Relaxed surfaces of Pd6AuZn (C2/m)

Miller indices refer to the conventional cell with roughly a = 8.9 Å, b = 3.9 Å, c = 7.9 Å, beta = 116.2°. A slab's termination, or an adsorbate's site, needn't be the most stable one. Unless it was free, the lattice is the bulk crystal's, which may come from another functional.

A (31-2) slab with Au7Zn beyond the crystal's formula (11 Au, 24 Pd and 5 Zn atoms), relaxed in r2SCAN:
40
Lattice="7.3244 0 0 -0.9073 7.2643 0 0 0 23.4266" pbc="T T F"
Au 3.691 2.006 7.038
Au 4.218 4.783 7.039
Pd 5.724 0.194 7.144
Au 6.36 2.913 7.08
Au -0.371 5.682 7.075
Pd 1.132 1.106 7.246
Pd 1.651 3.841 7.192
Zn 2.198 6.559 7.304
Pd 4.055 0.543 9.395
Pd 4.667 3.217 9.412
Pd 6.8 1.436 9.455
Zn 2.042 2.326 9.464
Pd 0.052 4.12 9.472
Pd 2.621 5.044 9.457
Au 5.263 5.965 9.46
Pd 0.584 6.846 9.494
Pd 2.493 0.773 11.699
Au 5.147 1.682 11.713
Pd 0.476 2.591 11.727
Pd 3.045 3.5 11.661
Pd 5.77 4.414 11.712
Zn 1.031 5.314 11.713
Pd 3.616 6.214 11.715
Pd 6.341 7.129 11.766
Pd 1.477 3.783 13.932
Pd 5.626 0.147 14.014
Zn 0.927 1.038 13.962
Pd 3.493 1.928 13.972
Pd 6.239 2.822 14.031
Au 4.123 4.664 13.967
Pd -0.56 5.584 13.97
Pd 2.009 6.508 13.955
Zn -0.136 4.07 16.122
Pd 1.837 2.259 16.18
Pd 0.41 6.788 16.235
Au 3.933 0.452 16.346
Pd 4.569 3.17 16.283
Au 6.602 1.359 16.388
Au 2.433 4.947 16.352
Au 5.168 5.845 16.388

A (31-2) slab with Au4Pd12 beyond the crystal's formula (7 Au, 30 Pd and 3 Zn atoms), relaxed in r2SCAN:
40
Lattice="7.3244 0 0 -0.9073 7.2643 0 0 0 23.4266" pbc="T T F"
Au 6.257 2.972 7.095
Au 2.141 6.594 7.102
Pd 5.692 0.257 7.181
Pd 1.015 1.174 7.241
Pd 3.604 2.074 7.199
Pd 1.581 3.854 7.225
Pd 4.203 4.788 7.168
Pd -0.481 5.705 7.196
Pd 4.046 0.557 9.444
Zn 2.049 2.335 9.417
Pd 4.655 3.239 9.443
Pd 6.773 1.444 9.46
Pd 0.036 4.127 9.486
Pd 2.589 5.046 9.473
Au 5.244 5.974 9.463
Pd 0.571 6.872 9.498
Pd 2.48 0.777 11.718
Au 5.147 1.682 11.713
Pd 0.489 2.588 11.708
Pd 3.038 3.507 11.661
Pd 5.776 4.411 11.712
Zn 1.031 5.314 11.713
Pd 3.611 6.218 11.714
Pd 6.348 7.122 11.766
Pd 1.491 3.757 13.928
Pd 2.026 6.502 13.941
Pd 5.639 0.125 13.983
Zn 0.919 1.03 14.009
Pd 3.521 1.921 13.966
Pd 6.248 2.808 13.983
Au 4.143 4.655 13.963
Pd -0.527 5.582 13.954
Pd 6.689 1.291 16.228
Pd 1.954 2.19 16.186
Pd 4.602 3.107 16.246
Pd 2.542 4.924 16.23
Pd 0.481 6.775 16.202
Au 4.036 0.392 16.331
Au -0.08 4.034 16.325
Pd 5.183 5.841 16.258

A (31-2) slab with Au4Pd12 beyond the crystal's formula (12 Au, 60 Pd and 8 Zn atoms), relaxed in r2SCAN:
80
Lattice="7.3207 0 0 1.8156 14.5359 0 0 0 23.4266" pbc="T T F"
Au 3.086 0.709 7.093
Au 3.982 7.929 7.101
Au 8.09 11.587 7.104
Pd 0.449 1.644 7.173
Pd 5.179 2.55 7.18
Pd 2.494 3.446 7.195
Pd 4.548 5.2 7.23
Pd 1.906 6.068 7.249
Pd 6.628 6.964 7.2
Pd 1.353 8.828 7.181
Pd 6.038 9.751 7.166
Pd 3.422 10.691 7.197
Pd 5.441 12.49 7.221
Pd 2.856 13.391 7.238
Pd 7.54 14.319 7.195
Zn 7.18 4.325 7.312
Pd 1.503 0.371 9.448
Pd 3.545 2.254 9.438
Pd 0.951 3.192 9.427
Zn 2.969 4.944 9.431
Pd 4.446 9.504 9.438
Pd 1.859 10.442 9.439
Zn 3.873 12.208 9.409
Au 6.189 1.323 9.462
Pd 5.598 4.066 9.472
Pd 7.656 5.846 9.5
Pd 5 6.706 9.491
Pd 2.407 7.627 9.462
Au 7.086 8.581 9.459
Pd 6.495 11.336 9.468
Pd 8.56 13.114 9.493
Pd 5.906 13.991 9.478
Pd 4.57 0.989 11.71
Au 1.939 1.952 11.713
Pd 6.629 2.916 11.717
Pd 4.006 3.816 11.67
Pd 1.37 4.709 11.724
Zn 6.053 5.588 11.724
Pd 3.415 6.464 11.717
Pd 5.478 8.261 11.716
Au 2.847 9.22 11.713
Pd 7.537 10.18 11.711
Pd 4.916 11.085 11.653
Pd 2.279 11.976 11.71
Zn 6.962 12.853 11.703
Pd 4.324 13.732 11.703
Pd 7.193 0.089 11.757
Pd 8.099 7.355 11.774
Pd 7.109 4.45 13.949
Pd 4.454 5.327 13.933
Pd 8.015 11.734 13.935
Pd 5.359 12.595 13.926
Pd 2.927 0.713 14
Pd 0.334 1.651 13.988
Au 5.01 2.582 13.964
Pd 2.375 3.533 13.979
Zn 1.821 6.233 14.018
Pd 6.52 7.105 13.959
Pd 3.835 7.999 13.988
Pd 1.247 8.937 13.988
Au 5.928 9.86 13.968
Pd 3.287 10.814 13.965
Zn 2.725 13.497 13.995
Pd 7.416 14.375 13.954
Zn 5.835 14.116 16.114
Pd 1.384 0.459 16.232
Pd 6.02 1.355 16.247
Pd 5.474 4.122 16.232
Pd 2.838 5.05 16.189
Pd 7.574 5.951 16.206
Pd 2.272 7.75 16.229
Pd 4.341 9.612 16.246
Pd 6.387 11.477 16.226
Pd 3.788 12.372 16.178
Pd 8.467 13.241 16.197
Pd 3.43 2.261 16.254
Au 0.793 3.196 16.334
Au 4.925 6.853 16.323
Pd 6.977 8.69 16.261
Au 1.712 10.512 16.326

A (31-2) slab with Au14Zn2 beyond the crystal's formula (17 Au, 18 Pd and 5 Zn atoms), relaxed in r2SCAN:
40
Lattice="7.3244 0 0 -0.9073 7.2643 0 0 0 23.4266" pbc="T T F"
Au 5.657 0.201 7.027
Au 1.031 1.086 7.045
Au 3.605 2 7.024
Au 6.253 2.938 7.046
Au 1.569 3.844 7.046
Au 4.143 4.78 7.007
Au -0.462 5.664 7.037
Zn 2.131 6.558 7.321
Pd 4.046 0.525 9.399
Pd 6.773 1.43 9.418
Pd 4.641 3.207 9.403
Pd 2.589 5.017 9.441
Pd 0.03 4.109 9.453
Au 5.239 5.944 9.453
Pd 0.567 6.862 9.453
Zn 2.033 2.302 9.554
Pd 2.495 0.759 11.711
Au 5.147 1.682 11.713
Pd 0.474 2.605 11.716
Pd 3.05 3.502 11.684
Pd 5.767 4.418 11.715
Zn 1.031 5.314 11.713
Pd 3.619 6.211 11.712
Pd 6.336 7.127 11.743
Zn 0.936 1.063 13.873
Pd 5.652 0.157 14.024
Pd 3.521 1.934 14.009
Pd 6.247 2.839 14.028
Pd 1.495 3.766 13.973
Au 4.147 4.685 13.974
Pd -0.528 5.612 13.985
Pd 2.031 6.52 13.973
Zn -0.069 4.071 16.106
Au 4.04 0.426 16.381
Au 6.689 1.364 16.402
Au 1.938 2.279 16.382
Au 4.637 3.163 16.4
Au 2.524 4.965 16.39
Au 5.243 5.848 16.419
Au 0.493 6.785 16.381

A (31-2) slab (5 Au, 30 Pd and 5 Zn atoms), relaxed in r2SCAN:
40
Lattice="7.3244 0 0 -0.9073 7.2643 0 0 0 23.4266" pbc="T T F"
Au 6.257 2.97 7.1
Pd 5.658 0.233 7.172
Pd 1.048 1.142 7.244
Pd 3.597 2.038 7.194
Pd 1.591 3.867 7.226
Pd 4.161 4.815 7.178
Pd -0.431 5.715 7.197
Zn 2.138 6.584 7.315
Pd 4.048 0.54 9.423
Pd 6.775 1.445 9.449
Zn 2.051 2.331 9.424
Pd 4.654 3.233 9.435
Pd 0.042 4.132 9.484
Pd 2.598 5.046 9.469
Au 5.252 5.972 9.457
Pd 0.574 6.873 9.493
Pd 2.484 0.776 11.715
Au 5.147 1.682 11.713
Pd 0.485 2.588 11.712
Pd 3.044 3.499 11.664
Pd 5.773 4.413 11.712
Zn 1.031 5.314 11.713
Pd 3.613 6.216 11.714
Pd 6.342 7.13 11.763
Pd 1.488 3.756 13.934
Pd 2.02 6.497 13.943
Pd 5.64 0.131 13.992
Zn 0.918 1.033 14.003
Pd 3.518 1.919 13.977
Pd 6.245 2.824 14.004
Au 4.134 4.656 13.97
Pd -0.537 5.583 13.958
Zn -0.077 4.044 16.111
Pd 6.697 1.327 16.233
Pd 1.921 2.222 16.183
Pd 2.493 4.913 16.23
Pd 5.225 5.814 16.249
Pd 0.47 6.762 16.201
Au 4.037 0.395 16.327
Pd 4.635 3.132 16.255

A (31-2) slab with Au2Pd14 beyond the crystal's formula (10 Au, 62 Pd and 8 Zn atoms), relaxed in r2SCAN:
80
Lattice="7.3207 0 0 1.8156 14.5359 0 0 0 23.4266" pbc="T T F"
Au 3.091 0.699 7.09
Au 3.981 7.94 7.093
Pd 0.457 1.632 7.176
Pd 5.186 2.543 7.179
Pd 2.498 3.442 7.192
Pd 4.549 5.204 7.222
Pd 1.906 6.072 7.243
Pd 6.625 6.977 7.194
Pd 1.35 8.851 7.19
Pd 6.046 9.773 7.173
Pd 3.413 10.698 7.208
Pd 8.087 11.594 7.216
Pd 5.452 12.481 7.231
Pd 2.85 13.375 7.25
Pd 7.548 14.295 7.211
Zn 7.182 4.327 7.309
Pd 3.546 2.249 9.435
Pd 0.954 3.197 9.424
Zn 2.971 4.946 9.424
Pd 4.445 9.51 9.438
Zn 3.869 12.208 9.416
Pd 1.502 0.37 9.45
Au 6.192 1.324 9.465
Pd 5.598 4.067 9.464
Pd 7.657 5.851 9.491
Pd 5.002 6.709 9.48
Pd 2.407 7.633 9.456
Au 7.085 8.588 9.457
Pd 1.856 10.448 9.453
Pd 6.498 11.343 9.484
Pd 8.558 13.116 9.515
Pd 5.905 13.991 9.48
Pd 4.57 0.988 11.711
Au 1.939 1.952 11.713
Pd 6.629 2.917 11.716
Pd 4.006 3.813 11.661
Pd 1.369 4.712 11.72
Zn 6.053 5.588 11.711
Pd 3.416 6.465 11.702
Pd 5.476 8.263 11.709
Au 2.847 9.22 11.713
Pd 7.538 10.177 11.717
Pd 4.916 11.087 11.658
Pd 2.278 11.975 11.725
Zn 6.962 12.853 11.716
Pd 4.325 13.729 11.707
Pd 7.193 0.092 11.766
Pd 8.098 7.354 11.768
Pd 7.11 4.45 13.946
Pd 4.457 5.325 13.911
Pd 6.517 7.098 13.942
Pd 8.013 11.731 13.946
Pd 5.358 12.59 13.935
Pd 2.925 0.708 14.003
Pd 0.332 1.656 13.992
Au 5.007 2.581 13.962
Pd 2.376 3.535 13.976
Zn 1.825 6.233 14.011
Pd 3.837 7.993 13.973
Pd 1.249 8.931 13.989
Au 5.93 9.853 13.969
Pd 3.286 10.808 13.97
Zn 2.723 13.494 14.003
Pd 7.416 14.374 13.962
Zn 5.833 14.114 16.117
Pd 1.381 0.463 16.235
Pd 6.013 1.362 16.248
Pd 5.466 4.146 16.216
Pd 2.844 5.066 16.177
Pd 7.562 5.96 16.196
Pd 4.928 6.847 16.211
Pd 2.281 7.743 16.219
Pd 4.344 9.59 16.237
Pd 6.39 11.464 16.233
Pd 3.788 12.369 16.183
Pd 8.465 13.237 16.205
Pd 3.421 2.273 16.25
Au 0.787 3.206 16.337
Pd 6.969 8.668 16.254
Au 1.713 10.501 16.333

A (31-2) slab with Au2Pd14 beyond the crystal's formula (5 Au, 32 Pd and 3 Zn atoms), relaxed in r2SCAN:
40
Lattice="7.3244 0 0 -0.9073 7.2643 0 0 0 23.4266" pbc="T T F"
Au 6.254 2.974 7.086
Pd 5.677 0.256 7.191
Pd 1.024 1.162 7.244
Pd 3.599 2.065 7.207
Pd 1.58 3.862 7.227
Pd 4.183 4.8 7.172
Pd -0.473 5.71 7.206
Pd 2.133 6.589 7.209
Zn 2.046 2.33 9.416
Pd 4.653 3.238 9.438
Pd 4.033 0.554 9.456
Pd 6.767 1.441 9.456
Pd 0.031 4.126 9.476
Pd 2.579 5.045 9.481
Au 5.235 5.973 9.464
Pd 0.564 6.868 9.513
Pd 2.478 0.774 11.731
Au 5.147 1.682 11.713
Pd 0.491 2.59 11.695
Pd 3.04 3.506 11.658
Pd 5.775 4.409 11.708
Zn 1.031 5.314 11.713
Pd 3.611 6.22 11.719
Pd 6.346 7.122 11.769
Pd 1.498 3.761 13.914
Pd -0.518 5.583 13.945
Pd 5.64 0.126 13.989
Zn 0.923 1.035 14.011
Pd 3.527 1.923 13.971
Pd 6.26 2.81 13.971
Au 4.151 4.656 13.962
Pd 2.031 6.502 13.95
Pd 6.694 1.3 16.22
Pd 1.945 2.202 16.182
Pd 4.617 3.109 16.236
Pd -0.071 4.04 16.218
Pd 2.535 4.919 16.221
Pd 0.482 6.767 16.2
Au 4.04 0.391 16.341
Pd 5.203 5.829 16.255

A (31-2) slab (4 Au, 24 Pd and 4 Zn atoms), relaxed in r2SCAN:
32
Lattice="7.3244 0 0 -0.9073 7.2643 0 0 0 21.1654" pbc="T T F"
Au 6.256 2.968 7.109
Pd 5.668 0.234 7.166
Pd 1.055 1.143 7.244
Pd 3.601 2.039 7.202
Pd 1.596 3.865 7.233
Pd 4.162 4.814 7.182
Pd -0.429 5.717 7.188
Zn 2.143 6.577 7.315
Pd 4.064 0.531 9.413
Zn 2.058 2.334 9.435
Pd 4.649 3.228 9.449
Au 5.255 5.967 9.445
Pd 6.783 1.439 9.451
Pd 0.034 4.138 9.473
Pd 2.597 5.038 9.479
Pd 0.581 6.87 9.483
Pd 2.509 0.776 11.683
Au 5.159 1.679 11.721
Pd 0.493 2.609 11.686
Pd 3.056 3.509 11.693
Pd 5.765 4.418 11.717
Zn 1.032 5.313 11.73
Pd 3.631 6.207 11.714
Pd 6.35 7.116 11.752
Zn 0.946 1.069 13.85
Pd 1.494 3.781 13.933
Pd 2.035 6.503 13.922
Pd 5.653 0.149 13.999
Pd 3.519 1.929 13.978
Pd 6.253 2.833 13.984
Pd -0.511 5.607 13.963
Au 4.158 4.679 14.056

A (31-2) slab with H added as an adsorbate (4 Au, 1 H, 24 Pd and 4 Zn atoms), relaxed in r2SCAN with the first 16 atoms held:
33
Lattice="-0.9073 7.2643 0 -7.3244 0 0 0 0 21.1654" pbc="T T F"
Pd -1.656 0.234 5.916
Au -1.068 2.968 5.859
Pd -3.163 4.814 5.932
Pd -7.753 5.717 5.938
Pd -6.27 1.143 5.994
Pd -3.724 2.039 5.952
Pd -5.729 3.865 5.983
Zn -5.181 6.577 6.065
Pd -3.26 0.531 8.163
Pd -0.541 1.439 8.201
Zn -5.266 2.334 8.185
Pd -2.675 3.228 8.199
Pd -7.291 4.138 8.223
Pd -4.727 5.038 8.229
Au -2.069 5.967 8.195
Pd -6.744 6.87 8.233
Pd -4.821 0.77 10.432
Pd -6.841 2.602 10.44
Pd -4.278 3.501 10.445
Au -2.166 1.675 10.473
Pd -1.573 4.412 10.468
Zn -6.3 5.304 10.489
Pd -3.701 6.203 10.46
Pd -0.977 7.111 10.507
Zn -6.392 1.048 12.606
Pd -1.692 0.115 12.742
Pd -3.81 1.907 12.722
Pd -5.817 3.74 12.723
Pd -7.866 5.596 12.74
Pd -5.301 6.495 12.674
Pd -1.105 2.795 12.756
Au -3.202 4.656 12.8
H -7.399 4.028 13.536

A (31-2) slab with H added as an adsorbate (4 Au, 1 H, 24 Pd and 4 Zn atoms), relaxed in r2SCAN with the first 16 atoms held:
33
Lattice="-0.9073 7.2643 0 -7.3244 0 0 0 0 21.1654" pbc="T T F"
Pd -1.656 0.234 5.916
Au -1.068 2.968 5.859
Pd -3.163 4.814 5.932
Pd -7.753 5.717 5.938
Pd -6.27 1.143 5.994
Pd -3.724 2.039 5.952
Pd -5.729 3.865 5.983
Zn -5.181 6.577 6.065
Pd -3.26 0.531 8.163
Pd -0.541 1.439 8.201
Zn -5.266 2.334 8.185
Pd -2.675 3.228 8.199
Pd -7.291 4.138 8.223
Pd -4.727 5.038 8.229
Au -2.069 5.967 8.195
Pd -6.744 6.87 8.233
Pd -4.819 0.776 10.44
Pd -6.836 2.603 10.437
Pd -4.274 3.505 10.447
Au -2.165 1.674 10.481
Pd -1.564 4.412 10.466
Zn -6.299 5.306 10.475
Pd -3.696 6.202 10.466
Pd -0.973 7.106 10.507
Zn -6.399 1.062 12.606
Pd -5.835 3.767 12.682
Pd -7.849 5.588 12.716
Pd -5.314 6.49 12.665
Pd -1.668 0.115 12.797
Pd -3.822 1.938 12.779
Pd -1.078 2.842 12.776
Au -3.18 4.684 12.804
H -2.189 1.649 13.52

A (31-2) slab with H added as an adsorbate (4 Au, 1 H, 24 Pd and 4 Zn atoms), relaxed in r2SCAN with the first 16 atoms held:
33
Lattice="-0.9073 7.2643 0 -7.3244 0 0 0 0 21.1654" pbc="T T F"
Pd -1.656 0.234 5.916
Au -1.068 2.968 5.859
Pd -3.163 4.814 5.932
Pd -7.753 5.717 5.938
Pd -6.27 1.143 5.994
Pd -3.724 2.039 5.952
Pd -5.729 3.865 5.983
Zn -5.181 6.577 6.065
Pd -3.26 0.531 8.163
Pd -0.541 1.439 8.201
Zn -5.266 2.334 8.185
Pd -2.675 3.228 8.199
Pd -7.291 4.138 8.223
Pd -4.727 5.038 8.229
Au -2.069 5.967 8.195
Pd -6.744 6.87 8.233
Pd -4.824 0.777 10.429
Pd -6.839 2.604 10.448
Pd -4.284 3.509 10.447
Au -2.174 1.68 10.465
Pd -1.57 4.422 10.47
Zn -6.303 5.312 10.511
Pd -3.706 6.21 10.462
Pd -0.982 7.113 10.508
Zn -6.39 1.053 12.611
Pd -1.698 0.148 12.742
Pd -3.821 1.937 12.719
Pd -1.091 2.822 12.731
Pd -5.292 6.521 12.722
Pd -5.833 3.756 12.754
Au -3.177 4.68 12.8
Pd -7.891 5.613 12.779
H -6.315 5.311 13.549

A (31-2) slab with O added as an adsorbate (4 Au, 1 O, 24 Pd and 4 Zn atoms), relaxed in r2SCAN with the first 16 atoms held:
33
Lattice="-0.9073 7.2643 0 -7.3244 0 0 0 0 21.1654" pbc="T T F"
Pd -1.656 0.234 5.916
Au -1.068 2.968 5.859
Pd -3.163 4.814 5.932
Pd -7.753 5.717 5.938
Pd -6.27 1.143 5.994
Pd -3.724 2.039 5.952
Pd -5.729 3.865 5.983
Zn -5.181 6.577 6.065
Pd -3.26 0.531 8.163
Pd -0.541 1.439 8.201
Zn -5.266 2.334 8.185
Pd -2.675 3.228 8.199
Pd -7.291 4.138 8.223
Pd -4.727 5.038 8.229
Au -2.069 5.967 8.195
Pd -6.744 6.87 8.233
Pd -4.813 0.77 10.437
Pd -6.837 2.594 10.443
Pd -4.268 3.501 10.434
Au -2.161 1.676 10.476
Pd -1.567 4.403 10.476
Zn -6.294 5.314 10.461
Pd -3.675 6.205 10.472
Pd -0.973 7.107 10.516
Zn -6.233 1.035 12.682
Pd -3.801 1.938 12.725
Pd -5.824 3.804 12.652
Pd -7.841 5.583 12.695
Pd -5.277 6.481 12.659
Pd -1.726 0.072 12.795
Pd -1.071 2.91 12.774
Au -3.193 4.655 12.8
O -0.492 1.281 13.774

A (112) slab (4 Au, 24 Pd and 4 Zn atoms), relaxed in r2SCAN:
32
Lattice="4.844 0 0 -0.0037 10.9787 0 0 0 21.152" pbc="T T F"
Au 1.75 5.477 7.116
Pd 4.156 1.361 7.188
Pd 1.704 2.662 7.242
Pd 4.164 4.056 7.232
Pd 4.168 6.868 7.177
Pd 1.773 8.296 7.169
Pd 4.197 9.642 7.159
Zn 1.781 10.964 7.293
Pd 0.218 0.062 9.402
Pd 2.633 1.398 9.448
Zn 0.179 2.741 9.436
Au 0.181 8.231 9.437
Pd 2.614 9.622 9.433
Pd 2.587 4.097 9.467
Pd 0.147 5.424 9.473
Pd 2.603 6.818 9.488
Pd 1.048 1.409 11.664
Pd 3.504 2.804 11.679
Pd 1.064 4.13 11.685
Zn 3.472 5.487 11.716
Pd 1.019 6.829 11.704
Pd 1.033 9.585 11.719
Au 3.467 10.975 11.715
Pd 3.434 8.166 11.75
Pd 4.331 4.172 13.92
Pd 1.947 5.566 13.91
Zn 1.866 8.242 13.859
Pd 4.327 1.359 13.975
Au 1.901 2.75 14.036
Pd 4.339 6.867 13.964
Pd 4.295 9.564 13.993
Pd 1.875 10.91 13.983

A (112) slab with H added as an adsorbate (8 Au, 1 H, 48 Pd and 8 Zn atoms), relaxed in r2SCAN with the first 32 atoms held:
65
Lattice="9.6881 0 0 -0.0037 10.9787 0 0 0 21.152" pbc="T T F"
Pd 4.156 1.361 5.938
Pd 9 1.361 5.938
Au 1.75 5.477 5.866
Au 6.594 5.477 5.866
Pd 4.168 6.868 5.927
Pd 9.012 6.868 5.927
Pd 1.773 8.296 5.919
Pd 6.617 8.296 5.919
Pd 4.197 9.642 5.909
Pd 9.041 9.642 5.909
Pd 1.704 2.662 5.992
Pd 6.548 2.662 5.992
Pd 4.164 4.056 5.982
Pd 9.008 4.056 5.982
Zn 1.781 10.964 6.043
Zn 6.626 10.964 6.043
Pd 0.218 0.062 8.152
Pd 5.062 0.062 8.152
Pd 2.633 1.398 8.198
Pd 7.477 1.398 8.198
Zn 0.179 2.741 8.186
Zn 5.023 2.741 8.186
Pd 2.587 4.097 8.217
Pd 7.431 4.097 8.217
Pd 0.147 5.424 8.223
Pd 4.991 5.424 8.223
Pd 2.603 6.818 8.238
Pd 7.447 6.818 8.238
Au 0.181 8.231 8.187
Au 5.025 8.231 8.187
Pd 2.614 9.622 8.183
Pd 7.458 9.622 8.183
Pd 1.058 1.403 10.427
Pd 5.896 1.403 10.42
Pd 3.51 2.798 10.433
Pd 8.353 2.796 10.443
Pd 1.066 4.129 10.439
Pd 5.914 4.124 10.435
Zn 3.48 5.482 10.468
Zn 8.322 5.48 10.467
Pd 1.027 6.825 10.459
Pd 5.875 6.825 10.456
Pd 3.442 8.163 10.51
Pd 8.284 8.166 10.514
Pd 1.043 9.583 10.477
Pd 5.883 9.583 10.47
Au 3.47 10.97 10.475
Au 8.319 10.973 10.477
Zn 1.884 8.225 12.614
Zn 6.717 8.226 12.614
Pd 4.342 1.352 12.731
Pd 4.339 4.162 12.677
Pd 9.181 4.156 12.684
Pd 6.794 5.545 12.668
Pd 1.955 5.552 12.667
Pd 9.182 6.839 12.719
Pd 4.348 6.852 12.719
Pd 4.324 9.549 12.747
Pd 6.721 10.902 12.744
Pd 9.168 1.369 12.771
Au 6.754 2.74 12.788
Au 1.919 2.75 12.79
Pd 9.15 9.529 12.763
Pd 1.916 10.901 12.763
H 0.305 10.943 13.519

A (112) slab with H added as an adsorbate (8 Au, 1 H, 48 Pd and 8 Zn atoms), relaxed in r2SCAN with the first 32 atoms held:
65
Lattice="9.6881 0 0 -0.0037 10.9787 0 0 0 21.152" pbc="T T F"
Pd 4.156 1.361 5.938
Pd 9 1.361 5.938
Au 1.75 5.477 5.866
Au 6.594 5.477 5.866
Pd 4.168 6.868 5.927
Pd 9.012 6.868 5.927
Pd 1.773 8.296 5.919
Pd 6.617 8.296 5.919
Pd 4.197 9.642 5.909
Pd 9.041 9.642 5.909
Pd 1.704 2.662 5.992
Pd 6.548 2.662 5.992
Pd 4.164 4.056 5.982
Pd 9.008 4.056 5.982
Zn 1.781 10.964 6.043
Zn 6.626 10.964 6.043
Pd 0.218 0.062 8.152
Pd 5.062 0.062 8.152
Pd 2.633 1.398 8.198
Pd 7.477 1.398 8.198
Zn 0.179 2.741 8.186
Zn 5.023 2.741 8.186
Pd 2.587 4.097 8.217
Pd 7.431 4.097 8.217
Pd 0.147 5.424 8.223
Pd 4.991 5.424 8.223
Pd 2.603 6.818 8.238
Pd 7.447 6.818 8.238
Au 0.181 8.231 8.187
Au 5.025 8.231 8.187
Pd 2.614 9.622 8.183
Pd 7.458 9.622 8.183
Pd 1.047 1.409 10.421
Pd 5.89 1.407 10.424
Pd 3.504 2.8 10.441
Pd 8.347 2.802 10.435
Pd 1.067 4.131 10.439
Pd 5.908 4.13 10.438
Zn 3.476 5.484 10.467
Zn 8.319 5.486 10.468
Pd 1.025 6.831 10.458
Pd 5.871 6.825 10.457
Pd 3.439 8.163 10.51
Pd 8.285 8.168 10.507
Pd 1.036 9.587 10.473
Pd 5.879 9.58 10.479
Au 3.466 10.976 10.482
Au 8.312 10.975 10.467
Zn 1.865 8.245 12.612
Zn 6.727 8.233 12.614
Pd 9.167 1.365 12.731
Pd 4.329 4.166 12.68
Pd 9.174 4.176 12.677
Pd 1.953 5.57 12.668
Pd 6.795 5.557 12.668
Pd 4.352 6.857 12.719
Pd 9.184 6.865 12.723
Pd 9.146 9.565 12.747
Pd 6.731 10.91 12.735
Pd 4.334 1.375 12.796
Au 1.893 2.767 12.793
Au 6.743 2.752 12.791
Pd 4.308 9.539 12.784
Pd 1.862 10.926 12.783
H 3.485 10.967 13.532

A (112) slab with H added as an adsorbate (8 Au, 1 H, 48 Pd and 8 Zn atoms), relaxed in r2SCAN with the first 32 atoms held:
65
Lattice="9.6881 0 0 -0.0037 10.9787 0 0 0 21.152" pbc="T T F"
Pd 4.156 1.361 5.938
Pd 9 1.361 5.938
Au 1.75 5.477 5.866
Au 6.594 5.477 5.866
Pd 4.168 6.868 5.927
Pd 9.012 6.868 5.927
Pd 1.773 8.296 5.919
Pd 6.617 8.296 5.919
Pd 4.197 9.642 5.909
Pd 9.041 9.642 5.909
Pd 1.704 2.662 5.992
Pd 6.548 2.662 5.992
Pd 4.164 4.056 5.982
Pd 9.008 4.056 5.982
Zn 1.781 10.964 6.043
Zn 6.626 10.964 6.043
Pd 0.218 0.062 8.152
Pd 5.062 0.062 8.152
Pd 2.633 1.398 8.198
Pd 7.477 1.398 8.198
Zn 0.179 2.741 8.186
Zn 5.023 2.741 8.186
Pd 2.587 4.097 8.217
Pd 7.431 4.097 8.217
Pd 0.147 5.424 8.223
Pd 4.991 5.424 8.223
Pd 2.603 6.818 8.238
Pd 7.447 6.818 8.238
Au 0.181 8.231 8.187
Au 5.025 8.231 8.187
Pd 2.614 9.622 8.183
Pd 7.458 9.622 8.183
Pd 1.051 1.412 10.42
Pd 5.893 1.411 10.418
Pd 3.507 2.807 10.439
Pd 8.344 2.803 10.436
Pd 1.062 4.132 10.44
Pd 5.903 4.134 10.446
Au 3.472 0.001 10.469
Zn 3.473 5.486 10.496
Zn 8.315 5.487 10.468
Pd 1.022 6.826 10.461
Pd 5.862 6.835 10.465
Pd 3.437 8.171 10.509
Pd 8.282 8.168 10.506
Pd 1.038 9.582 10.475
Pd 5.881 9.588 10.472
Au 8.315 10.976 10.469
Zn 1.867 8.237 12.618
Zn 6.718 8.251 12.615
Pd 4.324 1.364 12.737
Pd 9.169 1.354 12.738
Pd 9.166 4.168 12.674
Pd 1.918 5.556 12.716
Pd 6.787 5.565 12.669
Pd 9.173 6.869 12.716
Pd 4.308 9.583 12.747
Pd 1.881 10.907 12.746
Pd 6.726 10.919 12.742
Au 1.891 2.741 12.791
Au 6.743 2.749 12.792
Pd 4.336 4.145 12.752
Pd 4.341 6.906 12.773
Pd 9.142 9.568 12.754
H 3.507 5.506 13.553

A (112) slab with O added as an adsorbate (8 Au, 1 O, 48 Pd and 8 Zn atoms), relaxed in r2SCAN with the first 32 atoms held:
65
Lattice="9.6881 0 0 -0.0037 10.9787 0 0 0 21.152" pbc="T T F"
Pd 4.156 1.361 5.938
Pd 9 1.361 5.938
Au 1.75 5.477 5.866
Au 6.594 5.477 5.866
Pd 4.168 6.868 5.927
Pd 9.012 6.868 5.927
Pd 1.773 8.296 5.919
Pd 6.617 8.296 5.919
Pd 4.197 9.642 5.909
Pd 9.041 9.642 5.909
Pd 1.704 2.662 5.992
Pd 6.548 2.662 5.992
Pd 4.164 4.056 5.982
Pd 9.008 4.056 5.982
Zn 1.781 10.964 6.043
Zn 6.626 10.964 6.043
Pd 0.218 0.062 8.152
Pd 5.062 0.062 8.152
Pd 2.633 1.398 8.198
Pd 7.477 1.398 8.198
Zn 0.179 2.741 8.186
Zn 5.023 2.741 8.186
Pd 2.587 4.097 8.217
Pd 7.431 4.097 8.217
Pd 0.147 5.424 8.223
Pd 4.991 5.424 8.223
Pd 2.603 6.818 8.238
Pd 7.447 6.818 8.238
Au 0.181 8.231 8.187
Au 5.025 8.231 8.187
Pd 2.614 9.622 8.183
Pd 7.458 9.622 8.183
Pd 1.042 1.408 10.418
Pd 5.887 1.405 10.422
Pd 3.503 2.801 10.427
Pd 1.048 4.131 10.432
Pd 5.911 4.129 10.431
Au 8.309 0 10.471
Pd 8.338 2.79 10.466
Zn 3.471 5.486 10.462
Zn 8.313 5.485 10.465
Pd 1.011 6.828 10.451
Pd 5.871 6.827 10.452
Pd 3.439 8.165 10.496
Pd 8.274 8.178 10.535
Pd 1.034 9.586 10.477
Pd 5.874 9.587 10.474
Au 3.444 10.973 10.498
Zn 1.904 8.199 12.581
Zn 6.689 8.235 12.622
Pd 4.32 1.362 12.731
Pd 4.325 4.178 12.671
Pd 9.163 4.182 12.676
Pd 1.942 5.563 12.659
Pd 6.779 5.566 12.672
Pd 9.175 6.841 12.714
Pd 4.339 6.86 12.717
Pd 4.3 9.553 12.746
Pd 6.693 10.922 12.742
Pd 9.131 1.434 12.778
Au 1.914 2.775 12.768
Au 6.714 2.769 12.793
Pd 9.096 9.506 12.777
Pd 1.897 10.892 12.828
O 0.186 10.959 13.889
